Relaxed structures from a DFT study of an adatom of Cu on free-standing monolayer phosphorene

They can include metastable forms and reference structures, such as a clean host or a free molecule. Learned potentials proposed many of the starting structures, and made any amorphous part.

A slab (CuP144, charge +2, net moment 1 μB), relaxed in r2SCAN+rVV10:
145
Lattice="19.7268 0 0 0 27.5215 0 0 0 18" pbc="T T F"
P 18.083 2.811 7.42
P 18.083 25.624 7.432
P 0.045 4.233 7.512
P 16.395 4.233 7.512
P 1.651 7.297 7.535
P 4.931 7.281 7.547
P 11.509 7.281 7.547
P 14.789 7.297 7.535
P 18.083 7.303 7.524
P 6.578 8.744 7.536
P 9.862 8.744 7.536
P 0.007 8.768 7.515
P 3.297 8.76 7.528
P 13.143 8.76 7.528
P 16.433 8.768 7.515
P 1.646 11.881 7.511
P 4.933 11.882 7.515
P 8.22 11.882 7.514
P 11.507 11.882 7.514
P 14.794 11.881 7.511
P 18.083 11.882 7.509
P 6.577 13.348 7.513
P 9.863 13.348 7.513
P 0.002 13.352 7.51
P 3.29 13.35 7.512
P 13.15 13.35 7.512
P 16.438 13.352 7.51
P 1.646 16.471 7.521
P 4.933 16.476 7.523
P 8.22 16.481 7.525
P 11.507 16.476 7.523
P 14.794 16.471 7.521
P 18.083 16.468 7.519
P 0.001 17.938 7.534
P 3.288 17.942 7.534
P 6.575 17.945 7.534
P 9.865 17.945 7.534
P 13.152 17.942 7.534
P 16.439 17.938 7.534
P 1.654 21.047 7.549
P 14.786 21.047 7.549
P 18.083 21.042 7.548
P 1.655 25.636 7.547
P 14.785 25.636 7.546
P 0.008 27.099 7.482
P 16.431 27.098 7.482
P 1.634 2.7 7.583
P 4.934 2.682 7.599
P 8.22 2.687 7.6
P 11.506 2.682 7.599
P 14.806 2.7 7.583
P 3.292 4.15 7.583
P 13.148 4.15 7.583
P 6.576 4.151 7.588
P 9.864 4.151 7.588
P 8.22 7.278 7.552
P 4.933 21.065 7.559
P 8.22 21.067 7.558
P 11.507 21.065 7.558
P 0.004 22.508 7.555
P 3.287 22.529 7.563
P 6.576 22.533 7.567
P 9.864 22.533 7.567
P 13.153 22.529 7.563
P 16.436 22.508 7.555
P 4.938 25.642 7.573
P 8.22 25.646 7.584
P 11.502 25.642 7.573
P 3.294 27.112 7.563
P 6.578 27.114 7.591
P 9.862 27.113 7.591
P 13.146 27.112 7.562
P 16.523 0.483 9.546
P 19.644 0.483 9.546
P 18.083 2.025 9.502
P 18.083 24.742 9.51
P 16.443 5.027 9.612
P 19.724 5.027 9.612
P 1.646 6.49 9.634
P 4.93 6.473 9.647
P 11.51 6.473 9.647
P 14.794 6.49 9.634
P 18.083 6.499 9.619
P 0 9.595 9.604
P 3.289 9.597 9.614
P 6.575 9.594 9.619
P 9.865 9.594 9.619
P 13.151 9.597 9.614
P 16.44 9.595 9.604
P 1.644 11.064 9.604
P 4.934 11.062 9.609
P 8.22 11.057 9.608
P 11.506 11.062 9.609
P 14.796 11.064 9.604
P 18.083 11.065 9.601
P 0.001 14.168 9.603
P 3.289 14.171 9.605
P 6.577 14.175 9.605
P 9.863 14.175 9.605
P 13.151 14.171 9.604
P 16.439 14.168 9.603
P 1.644 15.638 9.608
P 4.932 15.638 9.61
P 8.22 15.639 9.611
P 11.508 15.638 9.61
P 14.796 15.638 9.608
P 18.083 15.637 9.605
P 0.002 18.744 9.632
P 16.438 18.744 9.632
P 3.291 18.75 9.633
P 6.576 18.759 9.632
P 9.864 18.759 9.632
P 13.149 18.75 9.633
P 1.644 20.215 9.636
P 4.93 20.223 9.644
P 8.22 20.224 9.644
P 11.51 20.223 9.644
P 14.796 20.216 9.636
P 18.083 20.211 9.634
P 1.646 24.826 9.644
P 14.793 24.826 9.644
P 3.284 0.386 9.667
P 6.575 0.398 9.692
P 9.865 0.398 9.692
P 13.155 0.386 9.666
P 1.647 1.868 9.694
P 4.926 1.865 9.694
P 8.22 1.868 9.696
P 11.514 1.865 9.694
P 14.793 1.868 9.694
P 3.282 5.011 9.661
P 6.573 5.005 9.669
P 9.867 5.005 9.669
P 13.158 5.011 9.661
P 8.22 6.468 9.652
P 0.029 23.325 9.654
P 3.287 23.35 9.659
P 6.575 23.346 9.665
P 9.865 23.346 9.665
P 13.153 23.35 9.659
P 16.41 23.325 9.654
P 4.932 24.817 9.666
P 8.22 24.813 9.674
P 11.508 24.817 9.666
Cu 18.083 26.66 10.58

A slab (CuP144, charge +1), relaxed in r2SCAN+rVV10:
145
Lattice="19.7268 0 0 0 27.5215 0 0 0 18" pbc="T T F"
P 18.083 2.828 7.437
P 18.083 25.623 7.432
P 0.046 4.246 7.545
P 16.394 4.247 7.545
P 1.656 25.634 7.546
P 14.783 25.634 7.544
P 0.009 27.097 7.48
P 16.43 27.097 7.479
P 1.636 2.712 7.601
P 4.936 2.693 7.616
P 8.22 2.696 7.617
P 11.504 2.693 7.616
P 14.805 2.712 7.601
P 3.294 4.163 7.616
P 6.577 4.167 7.621
P 9.863 4.167 7.621
P 13.146 4.163 7.616
P 1.653 7.308 7.616
P 4.933 7.29 7.627
P 8.22 7.285 7.632
P 11.507 7.29 7.627
P 14.787 7.308 7.616
P 18.083 7.315 7.604
P 0.008 8.778 7.611
P 3.299 8.771 7.623
P 6.579 8.757 7.63
P 9.861 8.756 7.63
P 13.141 8.772 7.623
P 16.432 8.778 7.611
P 1.647 11.881 7.626
P 4.935 11.88 7.63
P 8.22 11.878 7.63
P 11.505 11.88 7.63
P 14.793 11.881 7.626
P 18.083 11.882 7.624
P 0.002 13.35 7.624
P 3.292 13.349 7.627
P 6.578 13.349 7.628
P 9.862 13.35 7.628
P 13.148 13.349 7.627
P 16.437 13.35 7.624
P 1.648 16.46 7.614
P 4.935 16.463 7.617
P 8.22 16.467 7.618
P 11.504 16.463 7.617
P 14.792 16.46 7.614
P 18.083 16.458 7.612
P 0.002 17.926 7.612
P 3.291 17.931 7.613
P 6.576 17.937 7.613
P 9.864 17.937 7.613
P 13.149 17.931 7.613
P 16.438 17.926 7.612
P 1.656 21.035 7.583
P 14.784 21.035 7.583
P 18.083 21.03 7.583
P 4.935 21.052 7.593
P 8.22 21.053 7.593
P 11.505 21.052 7.593
P 0.005 22.495 7.576
P 3.288 22.518 7.583
P 6.577 22.525 7.588
P 9.863 22.525 7.588
P 13.151 22.519 7.583
P 16.435 22.495 7.575
P 4.94 25.639 7.571
P 8.22 25.642 7.582
P 11.5 25.639 7.571
P 3.295 27.112 7.56
P 6.579 27.116 7.587
P 9.861 27.116 7.587
P 13.144 27.112 7.559
P 16.521 0.481 9.543
P 19.646 0.482 9.543
P 18.083 2.021 9.508
P 18.083 24.741 9.511
P 1.647 24.832 9.646
P 14.793 24.833 9.644
P 3.287 0.38 9.665
P 6.576 0.39 9.69
P 9.864 0.39 9.69
P 13.153 0.38 9.664
P 1.65 1.862 9.702
P 4.927 1.86 9.702
P 8.22 1.865 9.704
P 11.513 1.86 9.702
P 14.79 1.861 9.702
P 3.284 4.994 9.705
P 6.574 4.985 9.713
P 9.866 4.985 9.713
P 13.156 4.994 9.705
P 16.442 5.012 9.656
P 19.725 5.012 9.656
P 1.647 6.474 9.702
P 4.932 6.459 9.715
P 8.22 6.456 9.72
P 11.508 6.459 9.715
P 14.793 6.474 9.701
P 18.083 6.482 9.686
P 0.001 9.588 9.705
P 3.291 9.588 9.714
P 6.576 9.583 9.719
P 9.864 9.583 9.719
P 13.149 9.588 9.714
P 16.439 9.588 9.704
P 1.646 11.057 9.715
P 4.936 11.057 9.72
P 8.22 11.053 9.72
P 11.504 11.057 9.72
P 14.794 11.057 9.715
P 18.083 11.057 9.712
P 0.001 14.175 9.712
P 3.29 14.176 9.714
P 6.578 14.178 9.716
P 9.862 14.178 9.716
P 13.149 14.176 9.714
P 16.438 14.175 9.712
P 1.645 15.645 9.707
P 4.933 15.648 9.71
P 11.506 15.648 9.71
P 14.794 15.645 9.706
P 18.083 15.644 9.704
P 8.22 15.65 9.711
P 0.003 18.758 9.697
P 3.292 18.764 9.699
P 6.577 18.771 9.699
P 9.863 18.771 9.699
P 13.147 18.764 9.699
P 16.437 18.758 9.697
P 1.645 20.229 9.68
P 4.932 20.24 9.689
P 8.22 20.242 9.689
P 11.508 20.24 9.689
P 14.795 20.23 9.679
P 18.083 20.224 9.678
P 0.031 23.33 9.665
P 16.408 23.33 9.664
P 3.289 23.357 9.671
P 6.575 23.351 9.677
P 9.864 23.351 9.676
P 13.151 23.357 9.67
P 4.934 24.825 9.665
P 8.22 24.822 9.674
P 11.506 24.825 9.666
Cu 18.083 26.661 10.568

A slab (CuP144, net moment 1 μB), relaxed in r2SCAN+rVV10:
145
Lattice="19.7268 0 0 0 27.5215 0 0 0 18" pbc="T T F"
P 0 22.43 7.424
P 1.638 25.66 7.429
P 18.09 25.66 7.428
P 0.001 27.135 7.393
P 1.68 21.005 7.538
P 18.047 21.005 7.537
P 4.926 25.651 7.54
P 14.801 25.651 7.538
P 3.282 27.125 7.524
P 16.445 27.125 7.523
P 1.641 2.732 7.6
P 4.923 2.716 7.613
P 8.218 2.715 7.618
P 11.509 2.715 7.617
P 14.804 2.716 7.613
P 18.086 2.732 7.6
P 0 4.2 7.635
P 3.288 4.195 7.631
P 6.57 4.181 7.642
P 9.864 4.185 7.639
P 13.157 4.181 7.642
P 16.439 4.195 7.631
P 1.648 16.453 7.626
P 4.936 16.459 7.639
P 8.22 16.471 7.644
P 11.507 16.471 7.644
P 14.791 16.459 7.638
P 18.08 16.453 7.626
P 0 17.918 7.6
P 3.291 17.923 7.614
P 6.573 17.937 7.626
P 9.864 17.941 7.633
P 13.154 17.937 7.626
P 16.436 17.923 7.613
P 4.925 21.081 7.602
P 8.217 21.069 7.603
P 11.51 21.068 7.603
P 14.802 21.081 7.6
P 3.27 22.536 7.587
P 6.575 22.543 7.595
P 9.863 22.537 7.592
P 13.152 22.542 7.594
P 16.458 22.536 7.585
P 8.22 25.646 7.57
P 11.507 25.646 7.568
P 6.577 27.118 7.561
P 9.863 27.118 7.574
P 13.15 27.118 7.56
P 1.642 7.299 7.672
P 4.929 7.297 7.676
P 8.217 7.292 7.678
P 11.509 7.292 7.678
P 14.798 7.296 7.675
P 18.086 7.299 7.672
P 0 8.769 7.68
P 3.286 8.765 7.682
P 6.575 8.763 7.684
P 9.863 8.759 7.684
P 13.152 8.763 7.683
P 16.441 8.765 7.681
P 1.644 11.875 7.676
P 4.932 11.876 7.679
P 8.22 11.877 7.681
P 11.507 11.877 7.681
P 14.796 11.876 7.678
P 18.084 11.875 7.675
P 0 13.344 7.665
P 3.287 13.344 7.668
P 6.576 13.345 7.673
P 9.863 13.346 7.673
P 13.151 13.345 7.672
P 16.44 13.344 7.667
P 0 0.465 9.544
P 0 23.236 9.518
P 1.557 24.779 9.539
P 18.17 24.779 9.538
P 3.277 0.368 9.648
P 16.45 0.367 9.647
P 4.923 24.861 9.647
P 14.804 24.861 9.645
P 6.572 0.39 9.665
P 9.864 0.395 9.675
P 13.155 0.389 9.664
P 4.917 1.845 9.691
P 14.81 1.845 9.69
P 1.67 1.877 9.697
P 8.215 1.862 9.694
P 11.512 1.861 9.694
P 18.057 1.877 9.697
P 0 4.991 9.749
P 3.283 4.985 9.741
P 6.571 4.979 9.744
P 9.864 4.979 9.741
P 13.156 4.979 9.743
P 16.444 4.985 9.741
P 1.642 15.658 9.733
P 4.931 15.657 9.739
P 8.218 15.661 9.741
P 11.509 15.661 9.741
P 14.796 15.657 9.739
P 18.085 15.658 9.733
P 0 18.767 9.685
P 3.284 18.776 9.697
P 6.571 18.787 9.708
P 9.864 18.789 9.713
P 13.157 18.788 9.707
P 16.443 18.776 9.697
P 1.637 20.239 9.659
P 18.09 20.239 9.659
P 4.923 20.252 9.694
P 8.216 20.257 9.698
P 11.511 20.257 9.698
P 14.805 20.252 9.693
P 3.281 23.387 9.692
P 6.563 23.381 9.68
P 9.864 23.37 9.678
P 13.164 23.381 9.678
P 16.446 23.387 9.69
P 8.218 24.842 9.669
P 11.51 24.842 9.668
P 8.218 6.448 9.761
P 11.51 6.448 9.76
P 1.644 6.458 9.763
P 4.929 6.452 9.761
P 14.798 6.452 9.76
P 18.083 6.458 9.762
P 0 9.589 9.777
P 3.286 9.588 9.776
P 6.574 9.587 9.775
P 9.864 9.584 9.773
P 13.153 9.587 9.773
P 16.441 9.588 9.775
P 1.643 11.059 9.774
P 4.93 11.057 9.773
P 8.22 11.055 9.773
P 11.507 11.056 9.772
P 14.797 11.057 9.772
P 18.084 11.059 9.773
P 0 14.188 9.751
P 3.286 14.189 9.752
P 6.576 14.188 9.756
P 9.864 14.193 9.755
P 13.151 14.188 9.755
P 16.441 14.189 9.752
Cu 0 26.078 10.607

A slab (CuP144, net moment 1 μB), relaxed in r2SCAN+rVV10:
145
Lattice="19.7268 0 0 0 27.5215 0 0 0 18" pbc="T T F"
P -0.001 22.418 7.44
P 1.707 25.604 7.369
P 18.022 25.605 7.379
P 1.685 20.991 7.511
P 18.041 20.99 7.51
P 1.645 11.865 7.628
P 4.934 11.867 7.628
P 8.222 11.869 7.628
P 11.505 11.869 7.628
P 14.793 11.867 7.628
P 18.082 11.865 7.628
P 0 13.334 7.608
P 3.289 13.335 7.609
P 6.578 13.338 7.611
P 9.864 13.34 7.611
P 13.149 13.338 7.611
P 16.438 13.335 7.609
P 1.65 16.445 7.568
P 4.941 16.448 7.58
P 14.786 16.448 7.58
P 18.077 16.445 7.568
P 8.224 16.455 7.585
P 11.503 16.455 7.585
P 0 17.909 7.556
P 3.296 17.915 7.566
P 6.58 17.924 7.577
P 9.863 17.929 7.579
P 13.147 17.924 7.577
P 16.431 17.915 7.566
P 4.951 21.041 7.57
P 14.776 21.041 7.57
P 8.221 21.065 7.587
P 11.505 21.065 7.587
P 3.3 22.5 7.585
P 6.576 22.534 7.591
P 9.863 22.535 7.602
P 13.151 22.533 7.591
P 16.427 22.5 7.584
P 4.904 25.713 7.65
P 8.218 25.663 7.646
P 11.51 25.663 7.647
P 4.919 2.704 7.748
P 8.215 2.703 7.742
P 11.512 2.703 7.742
P 14.808 2.704 7.75
P 6.567 4.168 7.742
P 9.864 4.168 7.735
P 13.16 4.167 7.743
P 1.645 7.287 7.715
P 4.938 7.294 7.689
P 8.219 7.285 7.692
P 11.508 7.285 7.692
P 14.789 7.293 7.69
P 18.082 7.287 7.715
P 0 8.755 7.683
P 3.288 8.757 7.678
P 6.583 8.763 7.668
P 9.864 8.752 7.673
P 13.145 8.763 7.668
P 16.439 8.757 7.678
P 14.824 25.712 7.651
P 0.002 26.964 7.674
P 6.579 27.142 7.687
P 9.864 27.133 7.681
P 13.149 27.142 7.688
P 3.246 27.169 7.665
P 16.482 27.168 7.668
P 1.615 2.734 7.824
P 18.113 2.733 7.824
P 0 4.225 7.764
P 3.285 4.185 7.753
P 16.442 4.185 7.754
P 1.602 24.759 9.433
P 18.126 24.762 9.443
P 0 23.26 9.492
P 0 18.741 9.637
P 1.641 20.212 9.613
P 18.086 20.212 9.613
P 6.579 9.608 9.748
P 13.149 9.608 9.749
P 1.646 11.079 9.732
P 4.935 11.078 9.729
P 8.222 11.077 9.729
P 11.505 11.077 9.729
P 14.792 11.078 9.73
P 18.081 11.079 9.732
P 0 14.181 9.687
P 3.288 14.18 9.69
P 6.578 14.178 9.693
P 9.864 14.179 9.694
P 13.149 14.178 9.693
P 16.439 14.18 9.69
P 1.644 15.649 9.667
P 4.934 15.647 9.677
P 8.221 15.648 9.681
P 11.506 15.648 9.681
P 14.793 15.647 9.677
P 18.083 15.649 9.667
P 3.29 18.748 9.651
P 6.58 18.748 9.666
P 13.147 18.748 9.666
P 16.437 18.748 9.651
P 9.863 18.758 9.666
P 4.936 20.216 9.657
P 8.218 20.224 9.671
P 11.509 20.224 9.671
P 14.791 20.216 9.657
P 3.288 23.311 9.689
P 6.563 23.341 9.688
P 9.864 23.333 9.7
P 13.164 23.34 9.688
P 16.441 23.309 9.688
P 4.912 24.804 9.707
P 8.215 24.802 9.718
P 11.512 24.802 9.718
P 14.815 24.802 9.707
P 3.206 0.43 9.815
P 6.576 0.38 9.792
P 9.863 0.392 9.79
P 13.151 0.38 9.793
P 16.519 0.43 9.817
P 4.92 1.832 9.821
P 14.806 1.832 9.823
P 8.216 1.862 9.823
P 11.511 1.861 9.823
P 3.304 5.045 9.831
P 6.573 5.023 9.819
P 9.864 5.017 9.813
P 13.154 5.023 9.819
P 16.424 5.045 9.832
P 0 5.057 9.844
P 1.659 6.515 9.824
P 4.944 6.51 9.791
P 8.221 6.487 9.792
P 11.506 6.487 9.793
P 14.783 6.51 9.791
P 18.068 6.515 9.825
P 0 9.612 9.758
P 3.291 9.61 9.755
P 9.864 9.605 9.751
P 16.436 9.61 9.755
Cu 0.022 26.47 9.938
P 1.765 2.116 9.976
P 17.963 2.114 9.975
P 0 1.01 10.631

A slab (CuP144, charge +1), relaxed in HSE06:
145
Lattice="19.7035 0 0 0 27.4992 0 0 0 18" pbc="T T F"
P 18.062 2.831 7.396
P 18.062 25.602 7.418
P 0.046 4.248 7.512
P 16.374 4.249 7.511
P 1.653 25.61 7.517
P 4.933 25.615 7.535
P 8.21 25.618 7.544
P 11.487 25.615 7.536
P 14.766 25.609 7.516
P 0.008 27.072 7.456
P 3.29 27.088 7.523
P 6.57 27.091 7.546
P 9.85 27.091 7.547
P 13.13 27.087 7.522
P 16.412 27.072 7.455
P 1.634 2.715 7.561
P 4.93 2.695 7.573
P 8.21 2.696 7.573
P 11.49 2.694 7.573
P 14.786 2.715 7.561
P 3.29 4.166 7.577
P 6.569 4.167 7.581
P 9.851 4.167 7.581
P 13.129 4.165 7.577
P 1.649 7.31 7.598
P 4.927 7.293 7.608
P 8.21 7.288 7.612
P 11.493 7.293 7.607
P 14.771 7.31 7.597
P 18.062 7.319 7.587
P 0.007 8.781 7.606
P 3.294 8.773 7.617
P 6.571 8.759 7.622
P 9.849 8.759 7.622
P 13.126 8.773 7.616
P 16.413 8.781 7.605
P 1.645 11.875 7.64
P 4.929 11.873 7.643
P 8.21 11.872 7.642
P 11.491 11.873 7.642
P 14.775 11.875 7.64
P 18.062 11.876 7.639
P 0.002 13.343 7.644
P 3.287 13.342 7.645
P 6.57 13.342 7.645
P 9.85 13.342 7.645
P 13.132 13.342 7.645
P 16.418 13.343 7.643
P 1.646 16.44 7.632
P 4.929 16.445 7.633
P 8.21 16.448 7.634
P 11.491 16.445 7.633
P 14.774 16.44 7.632
P 18.062 16.437 7.631
P 0.001 17.905 7.623
P 3.286 17.911 7.623
P 6.568 17.917 7.622
P 9.852 17.917 7.622
P 13.134 17.911 7.623
P 16.419 17.905 7.622
P 1.655 21.007 7.574
P 4.93 21.026 7.582
P 8.21 21.028 7.582
P 11.49 21.027 7.583
P 14.765 21.007 7.573
P 18.062 21 7.576
P 0.005 22.465 7.554
P 3.284 22.491 7.563
P 6.569 22.499 7.567
P 9.851 22.499 7.567
P 13.135 22.492 7.564
P 16.415 22.465 7.554
P 16.496 0.489 9.498
P 19.627 0.491 9.498
P 18.061 2.022 9.455
P 18.062 24.716 9.477
P 3.283 0.383 9.613
P 6.567 0.39 9.635
P 9.852 0.39 9.635
P 13.138 0.383 9.611
P 1.65 1.867 9.648
P 4.922 1.861 9.646
P 8.21 1.864 9.648
P 11.498 1.86 9.646
P 14.771 1.867 9.647
P 16.423 5.003 9.614
P 19.701 5.004 9.614
P 0.033 23.308 9.626
P 3.287 23.339 9.634
P 6.568 23.337 9.638
P 9.851 23.337 9.639
P 13.134 23.339 9.634
P 16.387 23.308 9.626
P 1.645 24.81 9.604
P 4.927 24.809 9.621
P 8.21 24.809 9.628
P 11.493 24.809 9.622
P 14.775 24.811 9.603
P 3.28 4.985 9.658
P 6.566 4.976 9.666
P 9.854 4.975 9.666
P 13.141 4.985 9.657
P 4.927 6.448 9.677
P 8.21 6.445 9.682
P 11.493 6.448 9.677
P 1.645 6.464 9.666
P 14.775 6.464 9.664
P 18.062 6.473 9.651
P 0.001 9.574 9.694
P 3.287 9.573 9.702
P 6.568 9.569 9.706
P 9.852 9.569 9.706
P 13.133 9.573 9.702
P 16.419 9.574 9.694
P 1.644 11.042 9.713
P 4.929 11.042 9.717
P 8.21 11.038 9.716
P 11.49 11.042 9.716
P 14.776 11.042 9.713
P 18.062 11.043 9.711
P 0.001 14.163 9.721
P 3.286 14.164 9.722
P 6.57 14.166 9.723
P 9.85 14.166 9.723
P 13.133 14.164 9.722
P 16.419 14.163 9.721
P 1.643 15.633 9.715
P 4.927 15.636 9.716
P 8.21 15.638 9.717
P 11.492 15.636 9.716
P 14.777 15.633 9.715
P 18.062 15.631 9.714
P 0.003 18.747 9.691
P 16.417 18.747 9.691
P 3.289 18.754 9.692
P 6.569 18.761 9.691
P 9.851 18.761 9.691
P 13.131 18.754 9.692
P 1.643 20.218 9.665
P 4.926 20.23 9.671
P 8.21 20.232 9.671
P 11.494 20.229 9.672
P 14.777 20.218 9.664
P 18.062 20.212 9.665
Cu 18.063 26.636 10.604

A slab (CuP144, net moment 1 μB), relaxed in HSE06:
145
Lattice="19.7035 0 0 0 27.4992 0 0 0 18" pbc="T T F"
P 0 27.09 7.337
P 0 22.426 7.412
P 1.629 25.618 7.385
P 18.074 25.618 7.385
P 1.635 2.701 7.487
P 4.917 2.688 7.496
P 8.208 2.689 7.499
P 11.495 2.689 7.499
P 14.786 2.688 7.497
P 18.069 2.701 7.487
P 0 4.174 7.497
P 3.281 4.164 7.491
P 6.562 4.154 7.5
P 9.852 4.159 7.497
P 13.142 4.154 7.501
P 16.422 4.163 7.492
P 1.639 7.283 7.496
P 4.924 7.281 7.5
P 8.208 7.278 7.504
P 11.495 7.278 7.504
P 14.779 7.281 7.5
P 18.064 7.282 7.496
P 6.568 8.749 7.506
P 9.852 8.746 7.507
P 13.136 8.749 7.506
P 16.421 8.75 7.503
P 0 8.754 7.5
P 3.282 8.75 7.503
P 1.642 11.875 7.515
P 4.926 11.876 7.519
P 8.211 11.876 7.522
P 11.493 11.876 7.522
P 14.777 11.876 7.519
P 18.062 11.875 7.515
P 0 13.344 7.524
P 3.284 13.344 7.528
P 6.568 13.345 7.533
P 9.852 13.346 7.534
P 13.135 13.345 7.533
P 16.42 13.344 7.528
P 1.646 16.457 7.546
P 18.058 16.457 7.546
P 0 17.922 7.545
P 1.673 20.997 7.522
P 18.031 20.997 7.522
P 4.919 25.61 7.494
P 8.211 25.604 7.525
P 11.493 25.604 7.526
P 14.785 25.61 7.495
P 3.275 27.082 7.453
P 6.569 27.074 7.496
P 9.852 27.076 7.51
P 13.135 27.074 7.497
P 16.428 27.082 7.454
P 4.93 16.463 7.557
P 8.211 16.471 7.563
P 11.493 16.471 7.564
P 14.774 16.463 7.558
P 3.286 17.928 7.558
P 6.567 17.937 7.571
P 9.852 17.941 7.577
P 13.137 17.937 7.571
P 16.417 17.928 7.559
P 8.207 21.048 7.581
P 11.497 21.048 7.581
P 4.919 21.061 7.577
P 14.785 21.062 7.578
P 3.267 22.519 7.568
P 6.567 22.52 7.573
P 9.852 22.515 7.573
P 13.137 22.52 7.574
P 16.437 22.519 7.569
P 0 0.47 9.471
P 0 23.253 9.492
P 1.568 24.782 9.501
P 18.135 24.782 9.501
P 3.272 0.373 9.552
P 6.564 0.399 9.573
P 9.852 0.406 9.584
P 13.14 0.399 9.573
P 16.432 0.373 9.553
P 1.669 1.886 9.585
P 4.909 1.852 9.573
P 8.205 1.872 9.577
P 11.499 1.872 9.578
P 14.795 1.852 9.574
P 18.034 1.886 9.585
P 0 4.993 9.585
P 3.28 4.984 9.574
P 6.563 4.981 9.577
P 9.852 4.98 9.574
P 13.14 4.981 9.577
P 16.424 4.985 9.574
P 8.208 6.448 9.578
P 11.496 6.448 9.578
P 1.643 6.458 9.578
P 4.922 6.451 9.577
P 14.781 6.452 9.577
P 18.061 6.458 9.578
P 0 9.57 9.584
P 3.283 9.569 9.584
P 6.566 9.568 9.585
P 9.852 9.567 9.585
P 13.137 9.568 9.585
P 16.421 9.569 9.584
P 1.642 11.038 9.589
P 4.925 11.037 9.59
P 8.21 11.035 9.592
P 11.494 11.035 9.592
P 14.779 11.037 9.591
P 18.062 11.038 9.589
P 0 14.153 9.61
P 3.282 14.154 9.613
P 6.568 14.153 9.617
P 9.852 14.156 9.618
P 13.136 14.153 9.617
P 16.421 14.154 9.613
P 1.641 15.623 9.621
P 4.925 15.622 9.628
P 8.209 15.624 9.631
P 11.495 15.624 9.631
P 14.778 15.622 9.628
P 18.063 15.623 9.622
P 0 18.74 9.628
P 3.28 18.749 9.64
P 16.424 18.749 9.64
P 1.635 20.214 9.622
P 18.069 20.214 9.623
P 6.554 23.367 9.64
P 9.852 23.354 9.643
P 13.15 23.367 9.641
P 4.915 24.846 9.596
P 8.208 24.826 9.62
P 11.496 24.826 9.621
P 14.789 24.846 9.597
P 6.562 18.757 9.651
P 9.852 18.757 9.657
P 13.142 18.757 9.652
P 4.917 20.224 9.651
P 8.206 20.226 9.658
P 11.497 20.226 9.658
P 14.786 20.224 9.651
P 3.275 23.371 9.652
P 16.429 23.371 9.653
Cu -0.001 26.09 10.663

A slab (CuP144, net moment 1 μB), relaxed in HSE06:
145
Lattice="19.7035 0 0 0 27.4992 0 0 0 18" pbc="T T F"
P 1.694 25.574 7.41
P 18.011 25.574 7.407
P 1.684 20.964 7.541
P 18.021 20.964 7.541
P 0.001 22.391 7.462
P 1.644 7.288 7.634
P 4.933 7.295 7.607
P 8.21 7.286 7.608
P 11.495 7.286 7.608
P 14.771 7.295 7.606
P 18.061 7.288 7.634
P 0 8.756 7.607
P 3.285 8.759 7.601
P 6.575 8.764 7.59
P 9.852 8.753 7.595
P 13.129 8.764 7.59
P 16.42 8.759 7.601
P 1.643 11.868 7.58
P 4.928 11.87 7.578
P 8.212 11.872 7.577
P 11.492 11.872 7.577
P 14.776 11.87 7.578
P 18.061 11.868 7.58
P 0 13.336 7.577
P 3.285 13.338 7.578
P 6.57 13.34 7.579
P 9.852 13.343 7.578
P 13.134 13.34 7.578
P 16.419 13.338 7.578
P 1.649 16.437 7.573
P 4.935 16.441 7.583
P 8.214 16.448 7.587
P 11.49 16.448 7.587
P 14.769 16.441 7.583
P 18.056 16.437 7.572
P 0 17.9 7.573
P 3.292 17.906 7.582
P 6.572 17.915 7.592
P 9.852 17.92 7.593
P 13.132 17.915 7.592
P 16.413 17.906 7.582
P 4.947 21.017 7.596
P 8.212 21.043 7.613
P 11.492 21.042 7.613
P 14.757 21.016 7.596
P 3.296 22.473 7.611
P 6.569 22.509 7.614
P 9.852 22.512 7.624
P 13.135 22.508 7.614
P 16.408 22.472 7.611
P 8.206 25.629 7.648
P 11.498 25.629 7.647
P 4.913 2.695 7.695
P 8.205 2.693 7.686
P 11.499 2.693 7.685
P 14.791 2.696 7.694
P 0 4.225 7.693
P 3.284 4.181 7.684
P 6.56 4.158 7.673
P 9.852 4.158 7.663
P 13.144 4.158 7.672
P 16.421 4.181 7.684
P 4.893 25.678 7.66
P 14.81 25.678 7.659
P 0 26.931 7.737
P 3.238 27.135 7.664
P 6.568 27.106 7.675
P 9.852 27.098 7.664
P 13.136 27.106 7.674
P 16.466 27.134 7.662
P 1.613 2.733 7.763
P 18.091 2.733 7.763
P 0.001 23.232 9.504
P 1.609 24.722 9.46
P 18.096 24.721 9.457
P 0 18.716 9.648
P 1.64 20.186 9.631
P 18.065 20.186 9.631
P 3.301 5.05 9.744
P 6.567 5.028 9.731
P 9.852 5.02 9.722
P 13.138 5.028 9.73
P 16.403 5.049 9.744
P 1.658 6.519 9.732
P 4.94 6.514 9.696
P 8.213 6.49 9.697
P 11.492 6.49 9.696
P 14.764 6.514 9.696
P 18.046 6.519 9.731
P 0 9.597 9.676
P 3.288 9.595 9.672
P 6.572 9.593 9.665
P 9.852 9.59 9.666
P 13.133 9.593 9.664
P 16.416 9.595 9.672
P 1.645 11.062 9.662
P 4.93 11.062 9.66
P 8.213 11.061 9.658
P 11.492 11.061 9.658
P 14.774 11.062 9.659
P 18.059 11.063 9.662
P 0 14.156 9.655
P 3.285 14.155 9.656
P 6.571 14.154 9.659
P 9.852 14.154 9.659
P 13.134 14.154 9.659
P 16.419 14.155 9.656
P 1.643 15.624 9.652
P 4.929 15.622 9.66
P 8.211 15.624 9.663
P 11.493 15.624 9.663
P 14.776 15.622 9.66
P 18.061 15.624 9.652
P 3.288 18.723 9.66
P 6.573 18.725 9.674
P 9.852 18.735 9.674
P 13.131 18.725 9.674
P 16.417 18.723 9.66
P 4.931 20.192 9.67
P 8.209 20.202 9.683
P 11.496 20.202 9.683
P 14.773 20.192 9.67
P 3.289 23.28 9.702
P 6.558 23.323 9.695
P 9.852 23.318 9.707
P 13.147 23.323 9.695
P 16.416 23.28 9.701
P 4.906 24.782 9.711
P 8.206 24.787 9.715
P 11.499 24.787 9.715
P 14.799 24.782 9.71
P 6.569 0.396 9.757
P 9.852 0.404 9.75
P 13.136 0.396 9.756
P 3.204 0.453 9.781
P 16.499 0.454 9.78
P 4.917 1.85 9.768
P 8.208 1.874 9.765
P 11.496 1.874 9.764
P 14.787 1.851 9.767
P 0.001 5.062 9.756
P 1.773 2.145 9.909
P 17.932 2.145 9.91
Cu 19.697 26.447 10.042
P 0.001 1.074 10.593
